Relaxed structures: Pbca ZnAs(001) on Fd-3m Si(100)

3 cells of ZnAs(001) on 8 of Si(100), with [100] along [001]; the film is strained by +0.4% and −4.1% in the plane and +1.5% along its normal. The learned potential PET-MAD placed the film on the substrate, for up to three pairs of terminations. DFT then relaxed up to 6 Å on each side of the interface, with the rest of the substrate held and the rest of the film rigid, and the same atoms of each slab alone.

The interface (72 As, 16 H, 136 Si and 72 Zn atoms), relaxed in r2SCAN+rVV10:
296
Lattice="3.8403 3.8403 0 -15.3612 15.3612 0 0 0 60.48" pbc="T T F"
H -1.917 5.5 7.302
H 1.923 5.5 7.302
H -5.758 9.34 7.302
H -1.917 9.34 7.302
H -9.598 13.18 7.302
H -5.758 13.18 7.302
H -13.438 17.021 7.302
H -9.598 17.021 7.302
H -1.926 3.691 8.452
H 1.915 3.691 8.452
H -5.766 7.531 8.452
H -1.926 7.531 8.452
H -9.606 11.371 8.452
H -5.766 11.371 8.452
H -13.447 15.211 8.452
H -9.606 15.211 8.452
Si -1.92 2.223 8.676
Si 1.92 2.223 8.676
Si -5.761 6.063 8.676
Si -1.92 6.063 8.676
Si -9.601 9.904 8.676
Si -5.761 9.904 8.676
Si -13.441 13.744 8.676
Si -9.601 13.744 8.676
Si -0.001 1.895 9.967
Si -3.842 5.736 9.967
Si -0.001 5.736 9.967
Si -7.682 9.576 9.967
Si -3.842 9.576 9.967
Si -11.522 13.416 9.967
Si -7.682 13.416 9.967
Si -11.522 17.257 9.967
Si 0 3.818 11.323
Si -3.84 7.658 11.323
Si 0 7.658 11.323
Si -7.68 11.498 11.323
Si -3.84 11.498 11.323
Si -11.521 15.339 11.323
Si -7.68 15.339 11.323
Si -11.521 19.179 11.323
Si -1.921 3.842 12.679
Si 1.92 3.842 12.679
Si -5.761 7.683 12.679
Si -1.92 7.683 12.679
Si -9.601 11.523 12.679
Si -5.761 11.523 12.679
Si -13.441 15.363 12.679
Si -9.601 15.363 12.679
Si -1.92 1.92 14.034
Si 1.92 1.92 14.034
Si -5.76 5.76 14.034
Si -1.92 5.76 14.034
Si -9.601 9.601 14.034
Si -5.76 9.601 14.034
Si -13.441 13.441 14.034
Si -9.601 13.441 14.034
Si 0 1.92 15.392
Si -3.84 5.76 15.392
Si 0 5.76 15.392
Si -7.681 9.601 15.392
Si -3.84 9.601 15.392
Si -11.521 13.441 15.392
Si -7.681 13.441 15.392
Si -11.521 17.281 15.392
Si 0 0 16.75
Si -3.84 3.84 16.75
Si 0 3.84 16.75
Si -7.681 7.681 16.75
Si -3.84 7.681 16.75
Si -11.521 11.521 16.75
Si -7.681 11.521 16.75
Si -11.521 15.361 16.75
Si -1.92 3.84 18.107
Si 1.92 3.84 18.107
Si -5.76 7.681 18.107
Si -1.92 7.681 18.107
Si -9.601 11.521 18.107
Si -5.76 11.521 18.107
Si -13.441 15.361 18.107
Si -9.601 15.361 18.107
Si -1.92 1.92 19.465
Si 1.92 1.92 19.465
Si -5.76 5.76 19.465
Si -1.92 5.76 19.465
Si -9.601 9.601 19.465
Si -5.76 9.601 19.465
Si -13.441 13.441 19.465
Si -9.601 13.441 19.465
Si 0 1.92 20.823
Si -3.84 5.76 20.823
Si 0 5.76 20.823
Si -7.681 9.601 20.823
Si -3.84 9.601 20.823
Si -11.521 13.441 20.823
Si -7.681 13.441 20.823
Si -11.521 17.281 20.823
Si 0 0 22.181
Si -3.84 3.84 22.181
Si 0 3.84 22.181
Si -7.681 7.681 22.181
Si -3.84 7.681 22.181
Si -11.521 11.521 22.181
Si -7.681 11.521 22.181
Si -11.521 15.361 22.181
Si -1.92 3.84 23.538
Si 1.92 3.84 23.538
Si -5.76 7.681 23.538
Si -1.92 7.681 23.538
Si -9.601 11.521 23.538
Si -5.76 11.521 23.538
Si -13.441 15.361 23.538
Si -9.601 15.361 23.538
Si -1.92 1.92 24.896
Si 1.92 1.92 24.896
Si -5.76 5.76 24.896
Si -1.92 5.76 24.896
Si -9.601 9.601 24.896
Si -5.76 9.601 24.896
Si -13.441 13.441 24.896
Si -9.601 13.441 24.896
Si 0.017 5.725 26.208
Si -3.847 9.661 26.234
Si -11.526 17.345 26.162
Si -0.008 1.964 26.314
Si -3.833 5.707 26.271
Si -7.681 9.641 26.336
Si -7.664 13.425 26.259
Si -11.524 13.479 26.266
Si -3.833 7.71 27.495
Si -11.527 15.498 27.515
Si 3.802 3.813 27.584
Si 0.035 7.553 27.615
Si -11.507 11.513 27.582
Si 0.022 3.927 27.699
Si -7.683 7.693 27.696
Si -7.657 11.595 27.76
Si -13.444 15.422 28.84
Si -1.951 7.629 28.863
Si -5.665 7.652 28.931
Si -9.621 15.464 28.872
Si -1.912 3.825 29.064
Si 1.978 3.891 29.084
Si -9.659 11.644 29.066
Si -5.7 11.611 29.193
Si -5.198 5.674 30.113
Si -2.811 5.789 30.135
Si -12.855 13.533 30.056
Si -10.448 13.671 30.124
Si 1.29 1.888 30.202
Si -5.872 9.502 30.336
Si -1.14 1.932 30.387
Si -9.726 9.808 30.509
Zn -7.478 8.853 31.937
Zn -2.26 8.703 32.132
Zn -7.602 13.44 32.119
Zn -1.95 3.473 32.197
Zn 2.607 3.919 32.322
Zn -12.652 14.073 32.294
As -13.043 16.524 32.321
As -4.624 9.141 32.372
As -8.305 11.039 32.439
As 0.314 4.408 32.459
As -2.579 5.935 32.543
As -9.87 14.163 32.506
As -4.473 11.159 33.674
As 0.502 0.802 33.907
As -4.63 5.808 33.892
As -9.665 16.239 33.858
As 0.781 6.136 34.081
Zn -5.865 7.923 34.112
As -10.028 10.734 34.081
Zn -6.679 12.098 34.235
Zn -11.681 17.562 34.154
Zn -0.514 2.994 34.298
Zn -1.352 7.248 34.289
Zn -11.053 12.931 34.26
Zn -3.816 9.958 35.914
Zn 1.339 4.79 36.03
Zn -3.424 5.201 35.979
Zn -8.542 10.27 35.984
Zn -8.941 15.03 35.965
Zn -13.639 15.423 35.996
As 2.284 2.559 36.189
As -2.859 7.707 36.203
As -6.299 9.322 36.16
As -8.013 12.774 36.248
As -11.429 14.444 36.199
As -1.193 4.264 36.28
As -1.469 2.421 37.785
As -6.59 7.541 37.785
As -1.056 7.958 37.784
As -11.71 12.662 37.785
As -6.176 13.079 37.784
As -11.297 18.199 37.784
Zn 0.797 1.507 38.011
Zn -0.142 5.693 38.006
Zn -4.324 6.628 38.011
Zn -5.263 10.813 38.006
Zn -9.444 11.748 38.011
Zn -10.383 15.934 38.006
Zn 2.716 3.42 39.799
Zn -2.062 3.77 39.802
Zn -2.404 8.54 39.799
Zn -7.183 8.891 39.802
Zn -7.525 13.661 39.799
Zn -12.303 14.011 39.802
As 0.45 4.336 40.023
As -2.976 6.033 40.029
As -4.67 9.456 40.023
As -8.097 11.153 40.029
As -9.791 14.577 40.023
As -13.217 16.274 40.029
As 0.335 0.6 41.603
As -4.786 5.72 41.603
As 0.754 6.139 41.602
As -9.906 10.841 41.603
As -4.366 11.26 41.602
As -9.487 16.38 41.602
Zn -0.572 2.866 41.833
Zn -1.515 7.048 41.836
Zn -5.693 7.987 41.833
Zn -6.635 12.169 41.836
Zn -10.813 13.107 41.833
Zn -11.756 17.289 41.836
Zn 1.351 4.791 43.62
Zn -3.438 5.138 43.617
Zn -3.77 9.911 43.62
Zn -8.558 10.258 43.617
Zn -8.89 15.031 43.62
Zn -13.678 15.379 43.617
As -1.168 4.225 43.846
As -6.289 9.346 43.846
As -11.409 14.466 43.846
As 2.257 2.526 43.851
As -2.863 7.647 43.851
As -7.984 12.767 43.851
As -1.469 2.421 45.428
As -6.59 7.541 45.428
As -1.056 7.958 45.427
As -11.71 12.662 45.428
As -6.176 13.079 45.427
As -11.297 18.199 45.427
Zn -0.142 5.693 45.65
Zn -5.263 10.813 45.65
Zn -10.383 15.934 45.65
Zn 0.797 1.507 45.655
Zn -4.324 6.628 45.655
Zn -9.444 11.748 45.655
Zn 2.716 3.42 47.442
Zn -2.062 3.77 47.445
Zn -2.404 8.54 47.442
Zn -7.183 8.891 47.445
Zn -7.525 13.661 47.442
Zn -12.303 14.011 47.445
As 0.45 4.336 47.666
As -2.976 6.033 47.673
As -4.67 9.456 47.666
As -8.097 11.153 47.673
As -9.791 14.577 47.666
As -13.217 16.274 47.673
As 0.322 0.604 49.227
As -4.798 5.724 49.227
As 0.76 6.157 49.222
As -9.919 10.845 49.227
As -4.361 11.277 49.222
As -9.481 16.398 49.222
Zn -0.547 2.901 49.48
Zn -1.536 7.028 49.48
Zn -5.667 8.021 49.48
Zn -6.656 12.149 49.48
Zn -10.788 13.141 49.48
Zn -11.777 17.269 49.48
Zn -3.5 4.917 51.211
Zn 1.566 4.864 51.209
Zn -8.62 10.037 51.211
Zn -3.554 9.984 51.209
Zn -8.675 15.104 51.209
Zn -13.741 15.158 51.211
As 2.25 2.566 51.474
As -1.2 4.236 51.473
As -2.87 7.686 51.474
As -6.321 9.356 51.473
As -7.99 12.807 51.474
As -11.441 14.476 51.473
Zn 0.438 1.447 52.676
Zn -0.081 6.048 52.678
Zn -4.683 6.567 52.676
Zn -5.201 11.168 52.678
Zn -9.803 11.688 52.676
Zn -10.322 16.289 52.678
As -1.555 2.567 53.212
As -6.675 7.688 53.212
As -1.202 8.041 53.211
As -11.796 12.808 53.212
As -6.323 13.161 53.211
As -11.443 18.282 53.211

The strained slab of Pbca ZnAs(001) alone (72 As and 72 Zn atoms), relaxed in r2SCAN+rVV10:
144
Lattice="3.8403 3.8403 0 -15.3612 15.3612 0 0 0 34.56" pbc="T T F"
As 0.408 4.618 6.802
As -3.099 6.231 6.802
As -4.712 9.738 6.801
As -8.22 11.352 6.802
As -9.832 14.859 6.801
As -13.34 16.472 6.802
Zn 2.377 3.471 7.353
Zn -1.953 4.261 7.351
Zn -2.743 8.592 7.353
Zn -7.073 9.382 7.351
Zn -7.863 13.712 7.352
Zn -12.194 14.502 7.351
As 0.354 0.756 8.539
As -4.766 5.876 8.538
As 0.762 6.285 8.538
As -9.887 10.997 8.538
As -4.358 11.406 8.538
As -9.479 16.526 8.538
Zn -0.299 3.067 8.797
Zn -1.549 6.937 8.799
Zn -5.419 8.187 8.797
Zn -6.669 12.057 8.799
Zn -10.54 13.307 8.797
Zn -11.79 17.178 8.799
Zn 1.405 4.952 10.518
Zn -3.433 5.233 10.518
Zn -3.716 10.072 10.518
Zn -8.553 10.353 10.518
Zn -8.836 15.193 10.518
Zn -13.674 15.474 10.518
As 2.269 2.657 10.787
As -1.14 4.366 10.787
As -2.852 7.777 10.788
As -6.26 9.486 10.787
As -7.972 12.898 10.788
As -11.381 14.607 10.787
As -1.435 2.536 12.339
As -6.556 7.657 12.339
As -1.022 8.074 12.338
As -11.676 12.777 12.339
As -6.142 13.194 12.338
As -11.263 18.314 12.338
Zn 0.831 1.623 12.566
Zn -0.108 5.809 12.561
Zn -4.29 6.743 12.566
Zn -5.229 10.929 12.561
Zn -9.41 11.863 12.566
Zn -10.349 16.049 12.561
Zn 2.75 3.536 14.353
Zn -2.028 3.886 14.356
Zn -2.37 8.656 14.353
Zn -7.149 9.006 14.356
Zn -7.491 13.776 14.353
Zn -12.269 14.127 14.356
As 0.484 4.452 14.577
As -2.942 6.148 14.584
As -4.636 9.572 14.577
As -8.063 11.269 14.584
As -9.757 14.692 14.577
As -13.183 16.389 14.584
As 0.369 0.715 16.157
As -4.752 5.836 16.157
As 0.788 6.255 16.156
As -9.872 10.956 16.157
As -4.332 11.375 16.156
As -9.453 16.496 16.156
Zn -0.538 2.982 16.387
Zn -1.481 7.164 16.39
Zn -5.659 8.102 16.387
Zn -6.601 12.284 16.39
Zn -10.779 13.223 16.387
Zn -11.722 17.405 16.39
Zn 1.385 4.906 18.174
Zn -3.404 5.253 18.172
Zn -3.736 10.027 18.174
Zn -8.524 10.374 18.172
Zn -8.856 15.147 18.174
Zn -13.645 15.494 18.172
As 2.291 2.642 18.405
As -1.134 4.341 18.4
As -2.829 7.762 18.405
As -6.255 9.461 18.4
As -7.95 12.883 18.405
As -11.375 14.582 18.4
As -1.435 2.536 19.982
As -6.556 7.657 19.982
As -1.022 8.074 19.981
As -11.676 12.777 19.982
As -6.142 13.194 19.981
As -11.263 18.314 19.981
Zn 0.831 1.623 20.209
Zn -0.108 5.809 20.204
Zn -4.29 6.743 20.209
Zn -5.229 10.929 20.204
Zn -9.41 11.863 20.209
Zn -10.349 16.049 20.204
Zn 2.75 3.536 21.997
Zn -2.028 3.886 22
Zn -2.37 8.656 21.997
Zn -7.149 9.006 22
Zn -7.491 13.776 21.997
Zn -12.269 14.127 22
As 0.484 4.452 22.22
As -2.942 6.148 22.227
As -4.636 9.572 22.22
As -8.063 11.269 22.227
As -9.757 14.692 22.22
As -13.183 16.389 22.227
As 0.356 0.719 23.781
As -4.764 5.84 23.781
As 0.794 6.272 23.776
As -9.885 10.96 23.781
As -4.327 11.393 23.776
As -9.447 16.513 23.776
Zn -0.513 3.016 24.035
Zn -1.502 7.144 24.034
Zn -5.633 8.136 24.035
Zn -6.622 12.264 24.034
Zn -10.754 13.257 24.035
Zn -11.743 17.384 24.034
Zn -3.466 5.032 25.765
Zn 1.6 4.979 25.764
Zn -3.52 10.1 25.764
Zn -8.587 10.153 25.765
Zn -8.641 15.22 25.764
Zn -13.707 15.273 25.765
As 2.284 2.682 26.029
As -1.167 4.351 26.028
As -2.836 7.802 26.029
As -6.287 9.471 26.028
As -7.957 12.922 26.029
As -11.407 14.592 26.028
Zn 0.472 1.562 27.23
Zn -0.047 6.163 27.232
Zn -4.649 6.683 27.23
Zn -5.167 11.284 27.232
Zn -9.769 11.803 27.23
Zn -10.288 16.404 27.232
As -1.521 2.683 27.766
As -6.641 7.803 27.766
As -1.169 8.156 27.765
As -11.762 12.924 27.766
As -6.289 13.277 27.765
As -11.409 18.397 27.765
